Relaxed structures: Pmn21 AgCu2PS4(010) on I-42d CuGaS2(101)

2 cells of AgCu2PS4(010) on 3 of CuGaS2(101), with [001] along [11-1]; the film is strained by +4.7% and −4.4% in the plane and +0.6% along its normal. The learned potential PET-MAD placed the film on the substrate, for up to three pairs of terminations. DFT then relaxed up to 6 Å on each side of the interface, with the rest of the substrate held and the rest of the film rigid, and the same atoms of each slab alone.

The interface (12 Ag, 54 Cu, 30 Ga, 12 P and 108 S atoms), relaxed in r2SCAN+rVV10:
216
Lattice="-2.6528 5.8653 0 -13.2638 -5.8653 0 0 0 56" pbc="T T F"
S -14.59 -0.834 7.271
S -9.284 -0.834 7.271
S -3.979 -0.834 7.271
S -11.998 -3.13 8.258
S -9.345 2.735 8.258
S -4.04 2.735 8.258
Ga -13.644 0.771 8.396
Ga -8.339 0.771 8.396
Ga -3.034 0.771 8.396
Ga -10.619 -1.472 8.95
Ga -5.313 -1.472 8.95
Ga -2.661 4.394 8.95
S -11.863 0.371 9.679
S -6.557 0.371 9.679
S -1.252 0.371 9.679
Cu -13.165 -3.69 10.139
Cu -10.512 2.175 10.139
Cu -5.207 2.175 10.139
S -14.603 -1.992 10.781
S -9.297 -1.992 10.781
S -6.644 3.873 10.781
Cu -13.297 -0.219 11.362
Cu -7.991 -0.219 11.362
Cu -2.686 -0.22 11.362
S -11.937 -4.296 11.974
S -9.284 1.569 11.974
S -3.979 1.569 11.974
Ga -10.611 -2.533 12.563
Ga -7.958 3.332 12.563
Ga -2.653 3.332 12.563
S -11.94 -0.767 13.154
S -6.634 -0.767 13.154
S -3.982 5.098 13.154
Ga -13.264 -4.866 13.746
Ga -10.611 0.999 13.746
Ga -5.306 0.999 13.746
S -9.285 -3.099 14.339
S -6.632 2.767 14.339
S -1.326 2.767 14.339
Cu -13.264 -1.333 14.929
Cu -7.958 -1.333 14.929
Cu -5.306 4.532 14.929
S -14.588 0.433 15.52
S -9.282 0.433 15.52
S -3.977 0.433 15.52
Cu -10.611 -3.666 16.112
Cu -7.958 2.199 16.112
Cu -2.653 2.199 16.112
S -11.937 -1.901 16.701
S -6.632 -1.901 16.701
S -3.979 3.964 16.701
Ga -10.611 -0.134 17.295
Ga -5.306 -0.134 17.295
Ga -2.653 5.732 17.295
S -11.94 1.633 17.886
S -6.634 1.633 17.886
S -1.329 1.633 17.886
Ga -13.264 -2.466 18.478
Ga -7.958 -2.466 18.478
Ga -5.306 3.399 18.478
S -14.59 -0.699 19.071
S -9.285 -0.699 19.071
S -3.979 -0.699 19.071
Cu -13.264 1.066 19.661
Cu -7.958 1.066 19.661
Cu -2.653 1.066 19.661
S -11.935 -3.033 20.252
S -9.282 2.832 20.252
S -3.977 2.832 20.252
Cu -10.611 -1.267 20.844
Cu -5.306 -1.267 20.844
Cu -2.653 4.599 20.844
S -11.937 0.499 21.433
S -6.632 0.499 21.433
S -1.326 0.499 21.433
Ga -13.264 -3.599 22.027
Ga -10.611 2.266 22.027
Ga -5.306 2.266 22.027
S -14.593 -1.833 22.618
S -9.287 -1.833 22.618
S -6.634 4.032 22.618
Ga -13.264 -0.067 23.209
Ga -7.958 -0.067 23.209
Ga -2.653 -0.067 23.209
S -11.937 -4.165 23.803
S -9.285 1.701 23.803
S -3.979 1.701 23.803
Cu -10.611 -2.4 24.392
Cu -7.958 3.466 24.392
Cu -2.653 3.466 24.392
S -11.987 -0.663 25.015
S -6.628 -0.643 24.981
S -3.926 5.258 24.973
Cu -13.232 -4.699 25.638
Cu -10.617 1.07 25.552
Cu -5.283 1.097 25.571
S -9.282 -3.006 26.086
S -6.563 2.904 26.093
S -1.332 2.93 26.209
Ga -7.955 -1.284 26.739
Ga -5.231 4.645 26.743
Ga -13.326 -1.145 26.83
S -9.284 0.489 27.294
S -3.852 0.588 27.265
S -11.98 -5.242 27.494
Ga -7.852 2.21 27.843
Ga -10.553 -3.435 27.922
Ga -2.597 2.359 28.029
S -6.525 -1.874 28.441
S -11.959 -1.712 28.609
Cu -5.494 0.077 28.564
S -3.964 4.13 28.613
Cu -10.939 0.338 28.772
Cu -13.308 -5.742 29.319
S -6.811 1.453 29.638
S -9.448 -3.914 29.761
S -1.658 1.64 29.935
Cu -5.492 3.188 29.894
Cu -13.024 -3.033 30.048
Cu -7.479 -3.038 30.073
S -15.438 -0.699 31.593
Cu -1.668 3.015 31.783
S -9.039 2.333 31.953
S -5.817 3.769 32.05
S -5.937 -0.241 32.324
S -12.327 0.393 32.253
S -12.55 -3.442 32.387
Cu -8.087 0.36 32.407
Cu -4.959 1.755 32.508
Cu -11.513 -1.588 32.644
P -5.102 -2.114 32.807
P -14.264 0.552 32.78
Ag -1.522 -0.441 33.15
S -9.407 -1.266 33.242
S -2.831 1.697 33.227
Ag -8.493 -3.551 33.396
Ag -6.508 0.875 34.698
Ag -13.14 -2.14 34.77
S -14.31 0.14 34.838
S -7.576 3.204 34.821
P -9.736 -0.757 35.246
P -3.143 2.223 35.212
S -4.048 4.078 35.345
S -10.619 1.08 35.549
Cu -10.211 -4.398 36.001
Cu -6.831 -2.823 36.028
S -10.929 -2.2 36.143
Cu -3.55 -1.35 36.075
Cu -0.301 0.097 36.061
S -4.353 0.802 36.138
S -7.878 -0.786 36.158
S -1.302 2.142 36.165
S -15.574 -0.683 38.142
S -8.942 2.25 38.142
S -12.573 0.656 38.16
S -5.941 3.589 38.16
Cu -11.477 -1.374 38.276
Cu -8.16 0.083 38.264
Cu -4.846 1.558 38.276
Cu -1.528 3.016 38.264
S -12.647 -3.238 38.936
S -6.015 -0.306 38.936
P -11.772 -5.118 39.106
P -5.14 -2.186 39.106
Ag -8.49 -3.529 39.435
Ag -1.858 -0.596 39.435
S -9.558 -1.247 39.486
S -2.926 1.685 39.486
S -14.199 0.223 41.099
S -7.567 3.155 41.099
Ag -13.132 -2.058 41.154
Ag -6.5 0.874 41.154
P -9.78 -0.722 41.48
P -3.148 2.21 41.48
S -10.652 1.157 41.651
S -4.02 4.09 41.651
Cu -10.146 -4.317 42.322
Cu -6.835 -2.841 42.308
Cu -3.514 -1.385 42.322
Cu -0.203 0.092 42.308
S -10.929 -2.151 42.444
S -7.932 -0.812 42.428
S -4.298 0.782 42.444
S -1.3 2.121 42.428
S -12.553 0.641 44.422
S -8.971 2.222 44.411
S -5.921 3.573 44.422
S -2.339 5.154 44.411
Cu -11.451 -1.378 44.575
Cu -8.174 0.064 44.555
Cu -4.819 1.555 44.575
Cu -1.542 2.997 44.555
S -12.613 -3.277 45.127
S -5.981 -0.344 45.127
P -11.764 -5.149 45.334
P -5.132 -2.216 45.334
Ag -8.489 -3.572 45.808
S -9.557 -1.222 45.803
Ag -1.857 -0.64 45.808
S -2.925 1.711 45.803
S -14.175 0.173 47.324
S -7.543 3.106 47.324
Ag -13.113 -2.122 47.353
Ag -6.481 0.81 47.353
P -9.76 -0.769 47.859
P -3.128 2.164 47.859
Cu -10.081 -4.112 47.993
Cu -7.031 -2.735 47.994
Cu -3.449 -1.18 47.993
Cu -0.399 0.197 47.994
S -10.616 1.125 48.295
S -3.984 4.058 48.295
S -10.941 -2.196 48.73
S -7.91 -0.832 48.734
S -4.309 0.737 48.73
S -1.278 2.1 48.734

The strained slab of Pmn21 AgCu2PS4(010) alone (12 Ag, 24 Cu, 12 P and 48 S atoms), relaxed in r2SCAN+rVV10:
96
Lattice="-2.6528 5.8653 0 -13.2638 -5.8653 0 0 0 30.24" pbc="T T F"
S -12.549 0.633 6.692
S -8.956 2.196 6.696
S -5.915 3.566 6.694
S -2.326 5.129 6.697
S -12.606 -3.282 7.141
S -5.974 -0.35 7.14
Cu -14.711 -2.655 7.409
Cu -11.68 -1.287 7.406
Cu -8.079 0.277 7.409
Cu -5.048 1.645 7.407
P -11.743 -5.191 7.576
P -5.11 -2.258 7.576
Ag -8.479 -3.579 8.029
Ag -1.846 -0.647 8.035
S -9.531 -1.307 8.076
S -2.899 1.625 8.077
Ag -13.134 -2.102 9.599
S -14.198 0.236 9.627
Ag -6.503 0.831 9.6
S -7.567 3.169 9.628
P -9.777 -0.75 10.061
P -3.145 2.183 10.062
S -10.625 1.123 10.253
S -3.992 4.055 10.256
Cu -10.168 -4.324 10.868
Cu -6.819 -2.833 10.852
Cu -3.537 -1.392 10.868
Cu -0.186 0.1 10.852
S -10.971 -2.169 10.992
S -7.916 -0.815 10.981
S -4.339 0.763 10.992
S -1.283 2.117 10.981
S -15.573 -0.688 12.968
S -12.573 0.651 12.986
S -8.942 2.245 12.968
S -5.941 3.584 12.986
Cu -11.477 -1.379 13.102
Cu -8.159 0.079 13.09
Cu -4.845 1.554 13.102
Cu -1.527 3.011 13.09
S -12.646 -3.243 13.763
S -6.014 -0.31 13.763
P -11.771 -5.123 13.932
P -5.139 -2.19 13.932
Ag -8.49 -3.533 14.261
S -9.557 -1.252 14.313
Ag -1.858 -0.6 14.261
S -2.925 1.681 14.313
S -14.198 0.218 15.926
S -7.567 3.151 15.926
Ag -13.132 -2.063 15.981
Ag -6.5 0.87 15.981
P -9.78 -0.727 16.306
P -3.148 2.206 16.306
S -10.652 1.153 16.477
S -4.02 4.085 16.477
Cu -10.146 -4.322 17.149
Cu -6.835 -2.845 17.135
Cu -3.514 -1.389 17.149
Cu -0.203 0.087 17.135
S -10.929 -2.156 17.27
S -7.931 -0.816 17.255
S -4.297 0.777 17.27
S -1.299 2.116 17.255
S -12.552 0.636 19.249
S -8.971 2.217 19.238
S -5.92 3.569 19.249
S -2.339 5.15 19.238
Cu -11.45 -1.383 19.402
Cu -8.173 0.06 19.382
Cu -4.818 1.55 19.402
Cu -1.542 2.992 19.382
S -12.613 -3.281 19.953
S -5.981 -0.349 19.953
P -11.763 -5.153 20.16
P -5.131 -2.22 20.16
Ag -8.489 -3.577 20.634
S -9.557 -1.226 20.63
Ag -1.857 -0.644 20.634
S -2.925 1.706 20.63
Ag -13.113 -2.127 22.179
S -14.174 0.169 22.151
Ag -6.481 0.806 22.179
S -7.542 3.101 22.151
P -9.76 -0.774 22.685
P -3.128 2.159 22.685
Cu -10.081 -4.117 22.82
Cu -7.03 -2.74 22.821
Cu -3.449 -1.184 22.82
Cu -0.398 0.193 22.821
S -10.616 1.121 23.122
S -3.984 4.054 23.122
S -10.94 -2.201 23.556
S -7.91 -0.837 23.56
S -4.308 0.732 23.556
S -1.278 2.096 23.56

The interface (12 Ag, 54 Cu, 30 Ga, 12 P and 108 S atoms), relaxed in r2SCAN+rVV10:
216
Lattice="-2.6528 5.8653 0 -13.2638 -5.8653 0 0 0 56" pbc="T T F"
S -12.258 1.563 7.149
S -6.952 1.563 7.149
S -1.647 1.563 7.149
Cu -13.337 -5.598 7.703
Cu -10.684 0.267 7.703
Cu -5.378 0.267 7.703
Cu -13.569 -3.011 8.355
Cu -8.263 -3.011 8.355
Cu -5.611 2.854 8.355
S -14.495 -0.915 8.655
S -9.19 -0.915 8.655
S -3.884 -0.915 8.655
Ga -13.179 0.956 9.106
Ga -7.873 0.956 9.106
Ga -2.568 0.956 9.106
S -11.903 -3.18 9.812
S -9.251 2.685 9.812
S -3.945 2.685 9.812
Ga -10.619 -1.379 10.401
Ga -5.313 -1.379 10.401
Ga -2.66 4.486 10.401
S -11.946 0.38 10.986
S -6.64 0.38 10.986
S -1.335 0.38 10.986
Cu -13.263 -3.727 11.563
Cu -10.61 2.138 11.563
Cu -5.305 2.138 11.563
S -14.588 -1.967 12.162
S -9.282 -1.967 12.162
S -6.629 3.899 12.162
Cu -13.264 -0.2 12.754
Cu -7.958 -0.2 12.754
Cu -2.653 -0.2 12.754
S -11.937 -4.301 13.343
S -9.285 1.565 13.343
S -3.979 1.565 13.343
Ga -10.611 -2.533 13.937
Ga -7.958 3.332 13.937
Ga -2.653 3.332 13.937
S -11.94 -0.767 14.528
S -6.634 -0.767 14.528
S -3.982 5.098 14.528
Ga -13.264 -4.866 15.12
Ga -10.611 0.999 15.12
Ga -5.306 0.999 15.12
S -9.285 -3.099 15.713
S -6.632 2.767 15.713
S -1.326 2.767 15.713
Cu -13.264 -1.333 16.303
Cu -7.958 -1.333 16.303
Cu -5.306 4.532 16.303
S -14.588 0.433 16.894
S -9.282 0.433 16.894
S -3.977 0.433 16.894
Cu -10.611 -3.666 17.486
Cu -7.958 2.199 17.486
Cu -2.653 2.199 17.486
S -11.937 -1.901 18.075
S -6.632 -1.901 18.075
S -3.979 3.964 18.075
Ga -10.611 -0.134 18.669
Ga -5.306 -0.134 18.669
Ga -2.653 5.732 18.669
S -11.94 1.633 19.26
S -6.634 1.633 19.26
S -1.329 1.633 19.26
Ga -13.264 -2.466 19.852
Ga -7.958 -2.466 19.852
Ga -5.306 3.399 19.852
S -14.59 -0.699 20.445
S -9.285 -0.699 20.445
S -3.979 -0.699 20.445
Cu -13.264 1.066 21.035
Cu -7.958 1.066 21.035
Cu -2.653 1.066 21.035
S -11.935 -3.033 21.626
S -9.282 2.832 21.626
S -3.977 2.832 21.626
Cu -10.611 -1.267 22.218
Cu -5.306 -1.267 22.218
Cu -2.653 4.599 22.218
S -11.937 0.499 22.807
S -6.632 0.499 22.807
S -1.326 0.499 22.807
Ga -13.264 -3.599 23.401
Ga -10.611 2.266 23.401
Ga -5.306 2.266 23.401
S -14.593 -1.833 23.992
S -9.287 -1.833 23.992
S -6.634 4.032 23.992
Ga -13.238 -0.085 24.574
Ga -7.926 -0.079 24.605
Ga -2.674 -0.052 24.558
S -11.924 -4.195 25.162
S -9.232 1.705 25.168
S -4.015 1.693 25.2
Cu -10.59 -2.442 25.773
Cu -7.92 3.476 25.836
Cu -2.673 3.468 25.785
S -11.89 -0.642 26.319
S -4.04 5.226 26.323
S -6.597 -0.598 26.411
Cu -13.174 -4.87 26.961
Cu -10.439 1.012 26.983
Cu -5.302 1.206 27.07
S -14.48 -3.043 27.415
S -9.084 -3.009 27.384
S -6.671 2.944 27.71
Ga -13.217 -1.212 28.102
Ga -7.958 -1.143 28.184
Ga -2.71 -1.059 28.168
Ga -10.871 -3.483 28.59
Ga -3.026 2.588 28.677
S -14.564 0.459 28.787
S -9.316 0.512 28.895
S -4.045 0.631 28.922
Ga -8.086 2.336 29.436
S -11.839 -1.902 29.702
S -3.766 4.389 29.659
S -6.866 -1.889 30.019
S -7.453 1.495 31.77
Cu -6.708 -0.642 31.922
S -14.171 -1.371 32.069
S -11.114 0.029 32.114
S -4.382 2.73 32.219
S -11.164 -3.941 32.495
S -4.511 -1.15 32.558
Cu -13.279 -3.308 32.691
Cu -10.225 -1.937 32.697
Cu -3.526 0.779 32.744
P -6.265 2.859 32.909
P -12.963 0.026 32.965
Ag -9.596 1.699 33.246
S -8.057 -1.926 33.33
S -1.401 0.919 33.377
Ag -3.02 4.529 33.429
Ag -11.719 -2.781 34.903
Ag -5.102 0.038 34.862
S -6.248 2.32 34.929
S -12.802 -0.455 35.003
P -8.351 -1.432 35.322
P -1.719 1.436 35.37
S -9.245 0.429 35.464
S -2.609 3.283 35.616
Cu -4.841 3.668 36.136
Cu -14.736 -0.646 36.157
Cu -11.394 0.856 36.199
Cu -8.141 2.31 36.185
S -13.126 -4.469 36.288
S -9.544 -2.858 36.266
S -6.513 -1.519 36.287
S -2.912 -0.001 36.278
S -14.166 -1.421 38.268
S -11.166 -0.082 38.286
S -7.534 1.512 38.268
S -4.534 2.85 38.286
Cu -13.384 -3.587 38.39
Cu -10.07 -2.112 38.402
Cu -6.752 -0.655 38.39
Cu -3.438 0.82 38.402
S -11.239 -3.976 39.063
S -4.607 -1.044 39.063
P -13.017 0.009 39.232
P -6.385 2.941 39.232
S -8.15 -1.986 39.613
S -1.518 0.947 39.613
Ag -9.735 1.599 39.561
Ag -3.103 4.531 39.561
S -12.791 -0.516 41.226
S -6.159 2.417 41.226
Ag -11.725 -2.796 41.281
Ag -5.093 0.136 41.281
P -8.372 -1.46 41.606
P -1.74 1.472 41.606
S -9.244 0.419 41.777
S -2.612 3.352 41.777
Cu -14.712 -0.647 42.435
Cu -11.391 0.81 42.449
Cu -8.08 2.286 42.435
Cu -4.759 3.742 42.449
S -13.156 -4.482 42.554
S -9.522 -2.889 42.57
S -6.524 -1.55 42.554
S -2.89 0.043 42.57
S -14.195 -1.449 44.538
S -11.145 -0.098 44.549
S -7.563 1.484 44.538
S -4.513 2.835 44.549
Cu -13.398 -3.606 44.682
Cu -10.043 -2.116 44.702
Cu -6.766 -0.674 44.682
Cu -3.411 0.817 44.702
S -11.205 -4.015 45.253
S -4.574 -1.083 45.253
P -13.008 -0.021 45.461
P -6.377 2.911 45.461
S -8.149 -1.96 45.93
S -1.517 0.973 45.93
Ag -9.734 1.555 45.934
Ag -3.102 4.487 45.934
Ag -11.706 -2.861 47.479
S -12.767 -0.565 47.451
Ag -5.074 0.072 47.479
S -6.135 2.368 47.451
P -8.352 -1.507 47.985
P -1.72 1.425 47.985
Cu -14.907 -0.541 48.121
Cu -11.326 1.015 48.12
Cu -8.276 2.392 48.121
Cu -4.694 3.947 48.12
S -9.208 0.387 48.422
S -2.576 3.32 48.422
S -13.134 -4.503 48.86
S -9.533 -2.934 48.856
S -6.503 -1.57 48.86
S -2.901 -0.002 48.856
